Relaxed surfaces of Zr13C18Nb6O2 (R-3m)

Miller indices refer to the conventional cell with roughly a = 3.3 Å, c = 155.6 Å. A slab's termination, or an adsorbate's site, needn't be the most stable one. Unless it was free, the lattice is the bulk crystal's, which may come from another functional.

A (0001) slab with F added as an adsorbate (72 C, 1 F, 24 Nb, 8 O and 52 Zr atoms), relaxed in r2SCAN with the first 80 atoms held:
157
Lattice="6.5557 0 0 -3.2779 5.6774 0 0 0 64.9767" pbc="T T F"
O 0 0 6.21
O 3.278 0 6.21
O -1.639 2.839 6.21
O 1.639 2.839 6.21
Zr 0 1.892 7.134
Zr 3.278 1.892 7.134
Zr -1.639 4.731 7.134
Zr 1.639 4.731 7.134
C 1.639 0.946 8.54
C 4.917 0.946 8.54
C 0 3.785 8.54
C 3.278 3.785 8.54
Zr 0 0 9.911
Zr 3.278 0 9.911
Zr -1.639 2.839 9.911
Zr 1.639 2.839 9.911
C 0 1.892 11.286
C 3.278 1.892 11.286
C -1.639 4.731 11.286
C 1.639 4.731 11.286
Zr 1.639 0.946 12.653
Zr 4.917 0.946 12.653
Zr 0 3.785 12.653
Zr 3.278 3.785 12.653
C 0 0 14.037
C 3.278 0 14.037
C -1.639 2.839 14.037
C 1.639 2.839 14.037
Zr 0 1.892 15.388
Zr 3.278 1.892 15.388
Zr -1.639 4.731 15.388
Zr 1.639 4.731 15.388
C 1.639 0.946 16.786
C 4.917 0.946 16.786
C 0 3.785 16.786
C 3.278 3.785 16.786
Nb 0 0 18.045
Nb 3.278 0 18.045
Nb -1.639 2.839 18.045
Nb 1.639 2.839 18.045
C 0 1.892 19.299
C 3.278 1.892 19.299
C -1.639 4.731 19.299
C 1.639 4.731 19.299
Zr 1.639 0.946 20.683
Zr 4.917 0.946 20.683
Zr 0 3.785 20.683
Zr 3.278 3.785 20.683
C 0 0 22.065
C 3.278 0 22.065
C -1.639 2.839 22.065
C 1.639 2.839 22.065
Nb 0 1.892 23.319
Nb 3.278 1.892 23.319
Nb -1.639 4.731 23.319
Nb 1.639 4.731 23.319
C 1.639 0.946 24.578
C 4.917 0.946 24.578
C 0 3.785 24.578
C 3.278 3.785 24.578
Zr 0 0 25.962
Zr 3.278 0 25.962
Zr -1.639 2.839 25.962
Zr 1.639 2.839 25.962
C 0 1.892 27.341
C 3.278 1.892 27.341
C -1.639 4.731 27.341
C 1.639 4.731 27.341
Nb 1.639 0.946 28.598
Nb 4.917 0.946 28.598
Nb 0 3.785 28.598
Nb 3.278 3.785 28.598
C 0 0 29.857
C 3.278 0 29.857
C -1.639 2.839 29.857
C 1.639 2.839 29.857
Zr 0 1.892 31.238
Zr 3.278 1.892 31.238
Zr -1.639 4.731 31.238
Zr 1.639 4.731 31.238
C 1.639 0.946 32.621
C 4.917 0.946 32.621
C 0 3.785 32.621
C 3.278 3.785 32.621
Nb 0 0 33.876
Nb 3.278 0 33.876
Nb -1.639 2.839 33.876
Nb 1.639 2.839 33.876
C 0 1.892 35.138
C 3.278 1.892 35.138
C -1.639 4.731 35.138
C 1.639 4.731 35.138
Zr 1.639 0.946 36.523
Zr 4.917 0.946 36.523
Zr 0 3.785 36.523
Zr 3.278 3.785 36.523
C 0 0 37.895
C 3.278 0 37.895
C -1.639 2.839 37.895
C 1.639 2.839 37.894
Nb 0 1.892 39.161
Nb 3.278 1.892 39.161
Nb -1.639 4.731 39.161
Nb 1.639 4.731 39.161
C 1.639 0.946 40.415
C 4.917 0.946 40.415
C 0 3.785 40.415
C 3.278 3.785 40.415
Zr 0 0 41.787
Zr 3.278 0 41.787
Zr -1.639 2.839 41.787
Zr 1.639 2.839 41.788
C 0 1.892 43.18
C 3.278 1.892 43.18
C -1.639 4.731 43.18
C 1.639 4.731 43.18
Nb 1.639 0.947 44.431
Nb 4.917 0.946 44.43
Nb 0 3.785 44.431
Nb 3.278 3.785 44.431
C 0.001 0 45.692
C 3.277 0 45.692
C -1.639 2.839 45.692
C 1.639 2.839 45.69
Zr -0.001 1.892 47.099
Zr 3.278 1.892 47.099
Zr -1.639 4.731 47.095
Zr 1.639 4.732 47.099
C 1.639 0.947 48.437
C 4.917 0.946 48.433
C 0 3.785 48.437
C 3.278 3.785 48.437
Zr 0.001 0 49.842
Zr 3.277 0 49.842
Zr -1.639 2.84 49.842
Zr 1.639 2.839 49.845
C -0.002 1.891 51.176
C 3.28 1.891 51.176
C -1.639 4.731 51.18
C 1.639 4.734 51.176
Zr 1.639 0.935 52.608
Zr 4.917 0.946 52.586
Zr -0.01 3.791 52.608
Zr 3.288 3.791 52.608
C 3.281 0.002 53.92
C 6.552 0.002 53.92
C 1.639 2.839 53.86
C 4.917 2.835 53.92
Zr -0.01 1.887 55.314
Zr 3.287 1.887 55.314
Zr 1.639 4.742 55.314
Zr -1.639 4.731 55.785
O 4.917 0.946 56.222
O 1.639 1.081 56.222
O 0.117 3.717 56.222
O 3.161 3.717 56.222
F -1.639 4.731 57.713

A (0001) slab (72 C, 24 Nb, 8 O and 52 Zr atoms), relaxed in r2SCAN with the first 80 atoms held:
156
Lattice="6.5557 0 0 -3.2779 5.6774 0 0 0 64.9767" pbc="T T F"
O 0 0 6.21
O 3.278 0 6.21
O -1.639 2.839 6.21
O 1.639 2.839 6.21
Zr 0 1.892 7.134
Zr 3.278 1.892 7.134
Zr -1.639 4.731 7.134
Zr 1.639 4.731 7.134
C 1.639 0.946 8.54
C 4.917 0.946 8.54
C 0 3.785 8.54
C 3.278 3.785 8.54
Zr 0 0 9.911
Zr 3.278 0 9.911
Zr -1.639 2.839 9.911
Zr 1.639 2.839 9.911
C 0 1.892 11.286
C 3.278 1.892 11.286
C -1.639 4.731 11.286
C 1.639 4.731 11.286
Zr 1.639 0.946 12.653
Zr 4.917 0.946 12.653
Zr 0 3.785 12.653
Zr 3.278 3.785 12.653
C 0 0 14.037
C 3.278 0 14.037
C -1.639 2.839 14.037
C 1.639 2.839 14.037
Zr 0 1.892 15.388
Zr 3.278 1.892 15.388
Zr -1.639 4.731 15.388
Zr 1.639 4.731 15.388
C 1.639 0.946 16.786
C 4.917 0.946 16.786
C 0 3.785 16.786
C 3.278 3.785 16.786
Nb 0 0 18.045
Nb 3.278 0 18.045
Nb -1.639 2.839 18.045
Nb 1.639 2.839 18.045
C 0 1.892 19.299
C 3.278 1.892 19.299
C -1.639 4.731 19.299
C 1.639 4.731 19.299
Zr 1.639 0.946 20.683
Zr 4.917 0.946 20.683
Zr 0 3.785 20.683
Zr 3.278 3.785 20.683
C 0 0 22.065
C 3.278 0 22.065
C -1.639 2.839 22.065
C 1.639 2.839 22.065
Nb 0 1.892 23.319
Nb 3.278 1.892 23.319
Nb -1.639 4.731 23.319
Nb 1.639 4.731 23.319
C 1.639 0.946 24.578
C 4.917 0.946 24.578
C 0 3.785 24.578
C 3.278 3.785 24.578
Zr 0 0 25.962
Zr 3.278 0 25.962
Zr -1.639 2.839 25.962
Zr 1.639 2.839 25.962
C 0 1.892 27.341
C 3.278 1.892 27.341
C -1.639 4.731 27.341
C 1.639 4.731 27.341
Nb 1.639 0.946 28.598
Nb 4.917 0.946 28.598
Nb 0 3.785 28.598
Nb 3.278 3.785 28.598
C 0 0 29.857
C 3.278 0 29.857
C -1.639 2.839 29.857
C 1.639 2.839 29.857
Zr 0 1.892 31.238
Zr 3.278 1.892 31.238
Zr -1.639 4.731 31.238
Zr 1.639 4.731 31.238
C 1.639 0.946 32.622
C 4.917 0.946 32.622
C 0 3.785 32.622
C 3.278 3.785 32.622
Nb 0 0 33.876
Nb 3.278 0 33.876
Nb -1.639 2.839 33.876
Nb 1.639 2.839 33.876
C 0 1.892 35.141
C 3.278 1.892 35.141
C -1.639 4.731 35.141
C 1.639 4.731 35.141
Zr 1.639 0.946 36.524
Zr 4.917 0.946 36.524
Zr 0 3.785 36.524
Zr 3.278 3.785 36.524
C 0 0 37.898
C 3.278 0 37.898
C -1.639 2.839 37.898
C 1.639 2.839 37.898
Nb 0 1.892 39.17
Nb 3.278 1.892 39.17
Nb -1.639 4.731 39.17
Nb 1.639 4.731 39.17
C 1.639 0.946 40.419
C 4.917 0.946 40.418
C 0 3.785 40.419
C 3.278 3.785 40.419
Zr 0 0 41.793
Zr 3.278 0 41.793
Zr -1.639 2.839 41.793
Zr 1.639 2.839 41.793
C 0 1.893 43.186
C 3.278 1.893 43.186
C -1.639 4.731 43.186
C 1.639 4.731 43.186
Nb 1.639 0.947 44.434
Nb 4.917 0.946 44.435
Nb 0 3.785 44.434
Nb 3.277 3.785 44.434
C 0 0 45.694
C 3.278 0 45.694
C -1.639 2.839 45.694
C 1.639 2.839 45.694
Zr 0 1.892 47.096
Zr 3.278 1.892 47.096
Zr -1.639 4.731 47.095
Zr 1.639 4.731 47.096
C 1.639 0.946 48.442
C 4.917 0.946 48.443
C 0 3.785 48.442
C 3.278 3.785 48.442
Zr 0 0 49.826
Zr 3.278 0 49.826
Zr -1.639 2.839 49.826
Zr 1.639 2.839 49.826
C 0 1.893 51.193
C 3.278 1.893 51.193
C -1.639 4.731 51.193
C 1.639 4.731 51.193
Zr 1.639 0.946 52.565
Zr 4.917 0.946 52.566
Zr 0 3.785 52.565
Zr 3.278 3.785 52.565
C -0.001 0 53.936
C 3.279 0 53.936
C -1.639 2.838 53.936
C 1.639 2.839 53.938
Zr 0 1.892 55.341
Zr 3.278 1.892 55.341
Zr -1.639 4.731 55.346
Zr 1.639 4.731 55.341
O 1.639 0.944 56.265
O 4.917 0.946 56.265
O -0.002 3.786 56.265
O 3.28 3.786 56.265
